Relaxed structures: P4/mmm BaNb4O6(001) on P6/mmm BaAg5(0001)

5 cells of BaNb4O6(001) on 3 of BaAg5(0001), with [110] along [11-20]; the film is strained by +2.4% and −1.5% in the plane and −0.2% along its normal. The learned potential PET-MAD placed the film on the substrate, for up to three pairs of terminations. DFT then relaxed up to 6 Å on each side of the interface, with the rest of the substrate held and the rest of the film rigid, and the same atoms of each slab alone.

The interface (45 Ag, 19 Ba, 40 Nb and 60 O atoms), relaxed in r2SCAN+rVV10:
164
Lattice="5.8249 0 0 -2.9125 15.1336 0 0 0 43.2" pbc="T T F"
Ag 2.908 0.004 7.491
Ag 1.451 2.524 7.489
Ag 4.365 2.525 7.49
Ag -0.004 5.048 7.491
Ag 1.453 7.57 7.49
Ag 4.364 7.569 7.489
Ag 2.908 10.093 7.491
Ag -1.46 12.614 7.49
Ag 1.451 12.613 7.489
Ba 0.001 0.001 9.587
Ba 2.913 5.046 9.587
Ba 0.001 10.09 9.587
Ag 2.913 1.686 9.736
Ag 0.004 3.367 9.736
Ag 0.001 6.73 9.736
Ag 2.917 8.412 9.736
Ag 2.913 11.775 9.736
Ag 0.004 13.456 9.736
Ag 2.913 0 11.986
Ag 1.456 2.522 11.986
Ag 4.369 2.522 11.986
Ag 0 5.045 11.986
Ag -1.456 7.567 11.986
Ag 1.456 7.567 11.986
Ag 2.913 10.089 11.986
Ag -1.456 12.611 11.986
Ag 1.456 12.611 11.986
Ag 0.008 3.319 14.236
Ag 2.918 11.812 14.227
Ag 2.963 1.606 14.263
Ag -0.048 6.758 14.262
Ag 2.874 8.38 14.259
Ag 0.05 13.529 14.256
Ba 2.89 5.037 14.422
Ba -0.018 10.1 14.387
Ba -2.862 15.132 14.392
Ag 0.005 5.035 16.442
Ag 2.902 10.117 16.442
Ag 4.436 2.445 16.491
Ag 1.588 2.515 16.477
Ag -1.327 12.595 16.459
Ag 1.51 12.67 16.472
Ag 4.226 7.522 16.61
Ag 1.305 7.664 16.611
Ag 0.007 15.121 16.795
Ag -0.396 9.809 17.932
Ag 2.498 5.441 17.98
Ag 0.166 3.209 18.637
Ag 3.063 12.017 18.639
Ag 3.083 2.833 18.862
Ag 0.147 12.442 18.859
Ba 5.513 0.047 19.444
Ba -0.406 6.158 19.598
Ba 2.509 9.072 19.599
O 1.043 1.508 21.385
O 4.013 1.512 21.367
O 1.025 4.621 21.4
O 4.01 4.609 21.389
O 1.063 7.615 21.364
O 3.975 7.616 21.363
O -1.886 10.609 21.401
O 1.098 10.62 21.389
O -1.871 13.722 21.385
O 1.101 13.717 21.369
Nb 2.536 0.047 21.495
Nb -0.387 3.057 21.455
Nb 2.518 6.017 21.484
Nb -0.393 9.214 21.486
Nb 2.525 12.172 21.457
O 5.44 0.048 23.499
Nb 1.072 1.565 23.464
Nb 3.983 1.562 23.461
O 2.527 3.073 23.484
Nb 1.075 4.587 23.484
Nb 3.973 4.591 23.48
O -0.389 6.104 23.477
Nb 1.066 7.616 23.465
Nb 3.977 7.612 23.467
O 2.524 9.126 23.477
Nb -1.837 10.643 23.483
Nb 1.062 10.64 23.482
O -0.386 12.157 23.485
Nb -1.839 13.666 23.465
Nb 1.069 13.668 23.462
Nb 2.526 0.048 25.493
Nb -0.387 3.068 25.496
Nb 2.525 6.104 25.493
Nb -0.388 9.127 25.493
Nb 2.526 12.161 25.497
O 1.07 1.56 25.58
O 3.982 1.56 25.575
O 1.064 4.59 25.587
O 3.982 4.588 25.583
O 1.068 7.615 25.575
O 3.98 7.615 25.576
O -1.847 10.641 25.587
O 1.07 10.642 25.584
O -1.842 13.67 25.58
O 1.071 13.671 25.576
O 2.525 0.047 27.559
Ba 5.439 0.049 27.558
O -0.387 3.074 27.559
Ba 2.527 3.076 27.558
Ba -0.386 6.103 27.558
O 2.525 6.1 27.559
O -0.387 9.127 27.559
Ba 2.527 9.13 27.558
Ba -0.386 12.156 27.558
O 2.525 12.154 27.559
O 1.07 1.563 29.54
O 3.982 1.562 29.542
O 1.07 4.589 29.542
O 3.982 4.59 29.54
O 1.07 7.617 29.54
O 3.982 7.616 29.542
O -1.843 10.643 29.54
O 1.07 10.642 29.542
O -1.843 13.669 29.542
O 1.07 13.67 29.54
Nb 2.525 0.048 29.634
Nb -0.387 3.075 29.634
Nb 2.525 6.102 29.634
Nb -0.387 9.129 29.634
Nb 2.525 12.155 29.634
Nb 1.069 1.561 31.643
Nb 3.981 1.565 31.643
Nb 1.069 4.592 31.643
Nb 3.982 4.588 31.643
Nb 1.069 7.615 31.643
Nb 3.981 7.618 31.643
Nb -1.843 10.642 31.643
Nb 1.069 10.645 31.643
Nb -1.844 13.672 31.643
Nb 1.069 13.668 31.643
O 5.435 0.047 31.671
O 2.522 3.074 31.671
O -0.39 6.1 31.671
O 2.522 9.127 31.671
O -0.39 12.154 31.671
Nb 2.525 0.05 33.675
Nb -0.387 3.077 33.675
Nb 2.525 6.104 33.675
Nb -0.387 9.13 33.675
Nb 2.525 12.157 33.675
O 1.07 1.563 33.77
O 3.979 1.562 33.77
O 1.067 4.589 33.77
O 3.982 4.59 33.77
O 1.07 7.617 33.77
O 3.979 7.615 33.77
O -1.843 10.643 33.77
O 1.067 10.642 33.77
O -1.846 13.669 33.77
O 1.07 13.67 33.77
Ba 5.44 0.054 35.595
Ba 2.527 3.081 35.595
Ba -0.385 6.107 35.595
Ba 2.528 9.134 35.595
Ba -0.385 12.161 35.595
O 2.517 0.042 35.709
O -0.396 3.068 35.709
O 2.517 6.095 35.709
O -0.396 9.122 35.709
O 2.517 12.148 35.709

The strained slab of P4/mmm BaNb4O6(001) alone (10 Ba, 40 Nb and 60 O atoms), relaxed in r2SCAN+rVV10:
110
Lattice="5.8249 0 0 -2.9125 15.1336 0 0 0 28" pbc="T T F"
O 1.076 1.564 6.861
O 3.987 1.565 6.861
O 1.075 4.591 6.861
O 3.988 4.59 6.86
O 1.076 7.618 6.861
O 3.987 7.618 6.861
O -1.837 10.644 6.86
O 1.075 10.645 6.861
O -1.838 13.671 6.861
O 1.076 13.67 6.861
Nb 2.534 0.051 6.966
Nb -0.379 3.078 6.966
Nb 2.534 6.105 6.966
Nb -0.379 9.133 6.966
Nb 2.534 12.158 6.967
Nb 1.074 1.567 8.907
Nb 3.988 1.562 8.908
Nb 1.076 4.591 8.908
Nb 3.986 4.594 8.907
Nb 1.075 7.62 8.907
Nb 3.987 7.616 8.908
Nb -1.837 10.646 8.907
Nb 1.075 10.642 8.908
Nb -1.836 13.67 8.908
Nb 1.074 13.674 8.907
O 5.445 0.051 8.974
O 2.533 3.078 8.974
O -0.38 6.105 8.974
O 2.533 9.131 8.974
O -0.38 12.158 8.974
Nb 2.533 0.05 10.96
O 1.076 1.565 11.042
O 3.988 1.565 11.042
Nb -0.38 3.078 10.96
O 1.076 4.591 11.043
O 3.988 4.591 11.042
Nb 2.533 6.104 10.96
O 1.076 7.618 11.042
O 3.988 7.618 11.043
Nb -0.38 9.131 10.96
O -1.836 10.644 11.043
O 1.076 10.645 11.043
Nb 2.532 12.157 10.96
O -1.837 13.671 11.043
O 1.076 13.671 11.042
O 2.531 0.05 13.011
Ba 5.445 0.052 13.011
O -0.381 3.076 13.011
Ba 2.533 3.079 13.011
Ba -0.38 6.106 13.011
O 2.531 6.103 13.011
O -0.381 9.13 13.011
Ba 2.533 9.132 13.011
Ba -0.38 12.159 13.011
O 2.531 12.156 13.011
O 1.076 1.566 14.993
O 3.988 1.565 14.995
O 1.076 4.592 14.995
O 3.988 4.593 14.993
O 1.076 7.619 14.993
O 3.988 7.619 14.995
O -1.837 10.646 14.993
O 1.076 10.645 14.995
O -1.837 13.672 14.995
O 1.076 13.673 14.993
Nb 2.531 0.051 15.087
Nb -0.381 3.078 15.087
Nb 2.531 6.104 15.087
Nb -0.381 9.131 15.087
Nb 2.531 12.158 15.087
O 5.441 0.05 17.123
Nb 1.075 1.564 17.095
Nb 3.987 1.568 17.096
O 2.528 3.076 17.123
Nb 1.075 4.594 17.096
Nb 3.988 4.591 17.095
O -0.384 6.103 17.123
Nb 1.075 7.618 17.095
Nb 3.987 7.621 17.096
O 2.528 9.13 17.123
Nb -1.837 10.644 17.095
Nb 1.075 10.648 17.096
O -0.384 12.157 17.123
Nb -1.838 13.675 17.096
Nb 1.075 13.671 17.095
Nb 2.531 0.053 19.127
Nb -0.381 3.08 19.127
Nb 2.531 6.106 19.127
Nb -0.381 9.133 19.127
Nb 2.531 12.16 19.127
O 1.076 1.566 19.223
O 3.985 1.565 19.223
O 1.073 4.591 19.223
O 3.988 4.593 19.223
O 1.076 7.62 19.223
O 3.985 7.618 19.223
O -1.837 10.646 19.223
O 1.073 10.645 19.223
O -1.84 13.672 19.223
O 1.076 13.673 19.223
Ba 5.446 0.057 21.048
Ba 2.534 3.084 21.048
Ba -0.379 6.11 21.048
Ba 2.533 9.137 21.048
Ba -0.379 12.164 21.048
O 2.523 0.044 21.162
O -0.39 3.071 21.162
O 2.523 6.098 21.162
O -0.39 9.125 21.162
O 2.523 12.151 21.162

The interface (45 Ag, 19 Ba, 40 Nb and 60 O atoms), relaxed in r2SCAN+rVV10:
164
Lattice="5.8249 0 0 -2.9125 15.1336 0 0 0 43.2" pbc="T T F"
Ba 0.002 0.008 7.429
Ba 2.915 5.052 7.429
Ba 0.002 10.097 7.429
Ag 2.907 1.688 7.618
Ag 0.006 3.373 7.613
Ag -0.006 6.732 7.618
Ag 2.918 8.418 7.613
Ag 2.907 11.777 7.618
Ag 0.006 13.463 7.613
Ag 2.923 0 9.893
Ag 1.461 2.528 9.891
Ag 4.373 2.526 9.887
Ag 0.01 5.045 9.893
Ag -1.451 7.572 9.891
Ag 1.46 7.571 9.887
Ag 2.923 10.089 9.893
Ag -1.452 12.615 9.887
Ag 1.461 12.617 9.891
Ba 0 0 12.163
Ag 2.912 1.682 12.163
Ag 0 3.363 12.163
Ba 2.913 5.045 12.163
Ag 0 6.726 12.163
Ag 2.912 8.408 12.163
Ba 0 10.089 12.163
Ag 2.913 11.771 12.163
Ag 0 13.452 12.163
Ag 1.451 2.549 14.417
Ag 4.384 2.548 14.411
Ag -1.463 12.576 14.423
Ag 1.472 12.577 14.416
Ag 0.003 5.063 14.453
Ag -1.453 7.564 14.479
Ag 1.457 7.565 14.478
Ag 2.914 10.065 14.463
Ag 0.006 15.126 14.452
Ag 2.928 1.797 16.615
Ag 0.016 13.314 16.628
Ag 0.002 3.379 16.7
Ag 2.908 11.755 16.713
Ag 0.005 6.68 16.762
Ag 2.916 8.424 16.761
Ba -2.901 15.128 16.777
Ba 2.916 5.073 16.915
Ba 0.001 10.037 16.937
Ag 0.013 15.129 18.678
Ag 1.465 2.435 18.901
Ag 4.391 2.425 18.917
Ag -1.45 12.685 18.922
Ag 1.476 12.696 18.939
Ag 0.005 4.986 19.032
Ag -1.452 7.547 19.003
Ag 1.464 7.553 19.003
Ag 2.915 10.116 19.019
O 1.511 1.413 21.477
O 4.417 1.414 21.475
Nb 0.053 2.917 21.507
O 1.508 4.449 21.458
O 4.422 4.45 21.458
Nb 2.962 5.936 21.506
O -1.406 7.464 21.478
O 1.508 7.461 21.478
Nb 0.05 8.995 21.506
O -1.402 10.48 21.462
O 1.508 10.479 21.462
Nb 2.965 12.008 21.51
O -1.399 13.509 21.475
O 1.503 13.51 21.473
Nb 0.052 15.034 21.507
Nb 1.51 1.408 23.524
Nb 4.421 1.41 23.524
Nb 1.512 4.441 23.516
Nb 4.419 4.439 23.512
Nb -1.405 7.463 23.52
Nb 1.509 7.461 23.519
Nb -1.4 10.483 23.517
Nb 1.506 10.486 23.519
Nb -1.403 13.517 23.523
Nb 1.509 13.515 23.522
O 2.965 2.925 23.569
O 0.052 5.949 23.568
O 2.965 8.976 23.569
O 0.053 12.001 23.57
O -2.86 15.029 23.578
Nb 0.053 2.923 25.556
O 1.508 4.435 25.645
O 4.423 4.436 25.643
Nb 2.965 5.947 25.557
O -1.403 7.462 25.649
O 1.509 7.462 25.648
Nb 0.053 8.976 25.558
O -1.404 10.489 25.646
O 1.511 10.488 25.647
Nb 2.965 12.002 25.556
Nb 0.053 15.029 25.559
O 1.51 1.409 25.653
O 4.421 1.409 25.652
O -1.402 13.515 25.651
O 1.509 13.515 25.65
O 0.052 2.92 27.618
Ba 2.966 2.923 27.618
Ba 0.054 5.95 27.618
O 2.965 5.947 27.618
O 0.052 8.974 27.618
Ba 2.966 8.976 27.618
Ba 0.054 12.003 27.618
O 2.965 12.001 27.618
Ba -2.859 15.03 27.618
O 0.052 15.027 27.618
O 1.509 1.41 29.6
O 4.422 1.409 29.602
O 1.509 4.436 29.602
O 4.422 4.437 29.6
O -1.403 7.463 29.602
O 1.509 7.463 29.6
O -1.403 10.49 29.6
O 1.509 10.489 29.602
O -1.403 13.516 29.602
O 1.509 13.517 29.6
Nb 0.052 2.922 29.694
Nb 2.965 5.949 29.694
Nb 0.052 8.975 29.694
Nb 2.965 12.002 29.694
Nb 0.052 15.029 29.694
Nb 1.509 1.408 31.703
Nb 4.421 1.412 31.703
O 2.962 2.921 31.731
Nb 1.508 4.439 31.703
Nb 4.421 4.435 31.703
O 0.049 5.947 31.731
Nb -1.404 7.465 31.703
Nb 1.509 7.462 31.703
O 2.962 8.974 31.731
Nb -1.404 10.488 31.703
Nb 1.508 10.492 31.703
O 0.049 12.001 31.731
Nb -1.404 13.519 31.703
Nb 1.509 13.515 31.703
O -2.863 15.027 31.731
Nb 0.052 2.924 33.734
Nb 2.965 5.95 33.734
Nb 0.052 8.977 33.734
Nb 2.965 12.004 33.734
Nb 0.052 15.031 33.734
O 1.51 1.41 33.83
O 4.419 1.409 33.83
O 1.506 4.436 33.83
O 4.422 4.437 33.83
O -1.406 7.462 33.83
O 1.51 7.463 33.83
O -1.403 10.49 33.83
O 1.506 10.489 33.83
O -1.406 13.516 33.83
O 1.509 13.517 33.83
Ba 2.967 2.928 35.655
Ba 0.055 5.954 35.655
Ba 2.967 8.981 35.655
Ba 0.054 12.008 35.655
Ba -2.858 15.035 35.655
O 0.044 2.915 35.769
O 2.956 5.942 35.769
O 0.044 8.969 35.769
O 2.956 11.995 35.769
O 0.044 15.022 35.769

The interface (45 Ag, 19 Ba, 40 Nb and 60 O atoms), relaxed in r2SCAN+rVV10:
164
Lattice="5.8249 0 0 -2.9125 15.1336 0 0 0 43.2" pbc="T T F"
Ba 0.002 0.008 7.124
Ba 2.915 5.052 7.124
Ba 0.002 10.097 7.124
Ag 2.907 1.688 7.314
Ag 0.006 3.373 7.308
Ag -0.006 6.732 7.314
Ag 2.918 8.418 7.308
Ag 2.907 11.777 7.314
Ag 0.006 13.463 7.308
Ag 2.923 0 9.588
Ag 1.461 2.528 9.586
Ag 4.373 2.526 9.582
Ag 0.01 5.045 9.588
Ag -1.451 7.572 9.586
Ag 1.46 7.571 9.582
Ag 2.923 10.089 9.588
Ag -1.452 12.615 9.582
Ag 1.461 12.617 9.586
Ba 0 0 11.858
Ag 2.912 1.682 11.858
Ag 0 3.363 11.858
Ba 2.913 5.045 11.858
Ag 0 6.726 11.858
Ag 2.912 8.408 11.858
Ba 0 10.089 11.858
Ag 2.913 11.771 11.858
Ag 0 13.452 11.858
Ag 1.468 2.526 14.118
Ag 4.379 2.521 14.137
Ag 0.012 5.048 14.14
Ag 1.456 7.57 14.106
Ag 2.902 10.087 14.147
Ag 1.453 12.606 14.11
Ag 0.005 15.129 14.136
Ag -1.457 7.569 14.167
Ag -1.462 12.609 14.157
Ag 2.897 1.689 16.367
Ag 0.048 3.352 16.371
Ag 0.096 6.74 16.385
Ag 2.815 8.389 16.39
Ag 2.83 11.783 16.385
Ag 0.068 13.437 16.377
Ba 0.011 -0.001 16.58
Ba 2.938 5.041 16.583
Ba -0.027 10.086 16.592
Ag -1.451 7.567 18.504
Ag -1.444 12.589 18.531
Ag 2.917 0 18.613
Ag 4.367 2.546 18.577
Ag 0 5.042 18.621
Ag 2.925 10.085 18.627
Ag 1.457 2.497 18.658
Ag 1.469 12.639 18.744
Ag 1.465 7.548 18.804
Ba 4.398 1.265 21.724
Ba 1.495 4.316 21.714
Ba 4.381 7.326 21.747
Ba 1.441 10.356 21.712
Ba -1.45 13.388 21.736
O 1.451 1.283 21.784
O 4.36 4.322 21.789
O 1.479 7.34 21.768
O -1.409 10.362 21.791
O 1.492 13.377 21.776
Nb 1.473 1.282 23.743
O 0.017 2.797 23.699
O 2.932 2.788 23.699
Nb 4.387 4.305 23.742
O 0.019 5.817 23.698
O 2.927 5.821 23.702
Nb 1.472 7.335 23.745
O 0.013 8.842 23.701
O 2.926 8.85 23.698
Nb -1.444 10.359 23.742
O 0.014 11.875 23.701
O 2.925 11.865 23.7
Nb 1.472 13.382 23.745
O 0.016 14.899 23.696
O 2.929 14.898 23.701
O 4.385 1.278 25.806
Nb 0.017 2.79 25.818
Nb 2.927 2.789 25.819
O 1.473 4.305 25.807
Nb 0.016 5.818 25.817
Nb 2.927 5.821 25.817
O 4.385 7.332 25.806
Nb 0.018 8.843 25.817
Nb 2.924 8.84 25.818
O 1.472 10.358 25.807
Nb 0.015 11.871 25.819
Nb 2.927 11.874 25.818
O -1.44 13.385 25.806
Nb 0.017 14.898 25.817
Nb 2.926 14.895 25.817
Nb 1.472 1.277 27.828
Nb 4.384 4.304 27.828
Nb 1.472 7.331 27.828
Nb -1.44 10.358 27.828
Nb 1.472 13.384 27.828
O 0.017 2.791 27.921
O 2.926 2.793 27.92
O 0.014 5.819 27.92
O 2.93 5.818 27.921
O 0.017 8.845 27.921
O 2.926 8.846 27.92
O 0.014 11.873 27.92
O 2.93 11.872 27.921
O 0.017 14.898 27.921
O 2.926 14.9 27.92
O 1.472 1.276 29.904
Ba 4.386 1.278 29.904
Ba 1.473 4.305 29.904
O 4.384 4.303 29.904
O 1.472 7.329 29.904
Ba 4.386 7.332 29.904
O -1.441 10.356 29.904
Ba 1.473 10.359 29.904
Ba -1.439 13.385 29.904
O 1.472 13.383 29.904
Nb 1.473 1.277 31.949
O 0.016 2.791 31.872
O 2.93 2.79 31.873
Nb 4.386 4.304 31.949
O 0.017 5.817 31.873
O 2.928 5.818 31.872
Nb 1.473 7.33 31.949
O 0.016 8.844 31.872
O 2.93 8.843 31.873
Nb -1.439 10.357 31.949
O 0.017 11.87 31.873
O 2.928 11.871 31.872
Nb 1.473 13.384 31.949
O 0.016 14.898 31.872
O 2.93 14.897 31.873
O 4.385 1.275 33.925
O 1.472 4.301 33.925
O 4.385 7.328 33.925
O 1.472 10.355 33.925
O -1.44 13.382 33.925
Nb 0.02 2.787 34.025
Nb 2.927 2.791 34.026
Nb 0.015 5.817 34.026
Nb 2.932 5.814 34.025
Nb 0.019 8.84 34.025
Nb 2.927 8.844 34.026
Nb 0.015 11.871 34.026
Nb 2.932 11.867 34.025
Nb 0.02 14.894 34.025
Nb 2.927 14.898 34.026
Nb 1.476 1.284 35.958
Nb 4.389 4.31 35.958
Nb 1.476 7.337 35.958
Nb -1.436 10.364 35.958
Nb 1.476 13.39 35.958
O 0.017 2.793 36.076
O 2.928 2.791 36.077
O 0.015 5.817 36.077
O 2.929 5.82 36.076
O 0.017 8.847 36.076
O 2.928 8.844 36.077
O 0.015 11.871 36.077
O 2.929 11.873 36.076
O 0.017 14.9 36.076
O 2.928 14.898 36.077

The strained slab of P4/mmm BaNb4O6(001) alone (10 Ba, 40 Nb and 60 O atoms), relaxed in r2SCAN+rVV10:
110
Lattice="5.8249 0 0 -2.9125 15.1336 0 0 0 28" pbc="T T F"
O 1.477 1.274 6.825
O 4.39 4.303 6.826
O 1.477 7.33 6.826
O -1.435 10.354 6.825
O 1.477 13.385 6.826
Ba 4.388 1.279 6.963
Ba 1.475 4.307 6.963
Ba 4.388 7.335 6.963
Ba 1.475 10.359 6.964
Ba -1.438 13.389 6.963
O 0.02 2.791 8.779
O 2.932 2.792 8.779
O 0.019 5.818 8.779
O 2.932 5.818 8.779
O 0.02 8.845 8.779
O 2.932 8.845 8.78
O 0.019 11.872 8.779
O 2.932 11.871 8.778
O 0.02 14.898 8.779
O 2.932 14.898 8.78
Nb 1.476 1.278 8.864
Nb 4.389 4.305 8.863
Nb 1.476 7.331 8.864
Nb -1.436 10.358 8.864
Nb 1.476 13.385 8.863
O 4.389 1.278 10.892
Nb 0.02 2.792 10.906
Nb 2.932 2.79 10.907
O 1.476 4.305 10.892
Nb 0.02 5.818 10.907
Nb 2.932 5.819 10.906
O 4.389 7.332 10.892
Nb 0.019 8.846 10.906
Nb 2.933 8.844 10.907
O 1.477 10.358 10.892
Nb 0.019 11.87 10.907
Nb 2.933 11.872 10.906
O -1.436 13.385 10.892
Nb 0.019 14.9 10.906
Nb 2.933 14.898 10.907
Nb 1.476 1.277 12.914
Nb 4.389 4.304 12.914
Nb 1.476 7.331 12.914
Nb -1.436 10.357 12.914
Nb 1.476 13.384 12.914
O 0.022 2.791 13.007
O 2.93 2.793 13.006
O 0.018 5.819 13.006
O 2.934 5.818 13.007
O 0.022 8.845 13.007
O 2.93 8.846 13.006
O 0.018 11.873 13.006
O 2.934 11.871 13.007
O 0.022 14.898 13.007
O 2.93 14.9 13.006
O 1.476 1.276 14.99
Ba 4.39 1.278 14.989
Ba 1.477 4.305 14.989
O 4.388 4.303 14.99
O 1.476 7.329 14.99
Ba 4.39 7.332 14.989
O -1.437 10.356 14.99
Ba 1.477 10.359 14.989
Ba -1.435 13.385 14.989
O 1.476 13.383 14.99
Nb 1.477 1.277 17.034
O 0.02 2.791 16.957
O 2.934 2.79 16.959
Nb 4.39 4.304 17.034
O 0.021 5.816 16.959
O 2.932 5.818 16.957
Nb 1.477 7.33 17.034
O 0.02 8.844 16.957
O 2.934 8.843 16.959
Nb -1.435 10.357 17.034
O 0.021 11.87 16.959
O 2.932 11.871 16.957
Nb 1.477 13.384 17.034
O 0.02 14.898 16.957
O 2.934 14.897 16.959
O 4.389 1.275 19.01
O 1.476 4.301 19.01
O 4.389 7.328 19.01
O 1.476 10.355 19.01
O -1.436 13.382 19.01
Nb 0.024 2.787 19.11
Nb 2.931 2.791 19.112
Nb 0.019 5.817 19.112
Nb 2.936 5.814 19.11
Nb 0.024 8.84 19.11
Nb 2.931 8.844 19.112
Nb 0.019 11.871 19.112
Nb 2.936 11.867 19.11
Nb 0.024 14.894 19.11
Nb 2.931 14.897 19.112
Nb 1.48 1.283 21.044
Nb 4.393 4.31 21.044
Nb 1.48 7.337 21.044
Nb -1.432 10.364 21.044
Nb 1.48 13.39 21.044
O 0.021 2.793 21.162
O 2.932 2.791 21.163
O 0.019 5.817 21.163
O 2.933 5.82 21.162
O 0.021 8.847 21.162
O 2.932 8.844 21.163
O 0.019 11.871 21.163
O 2.933 11.873 21.162
O 0.021 14.9 21.162
O 2.932 14.897 21.163
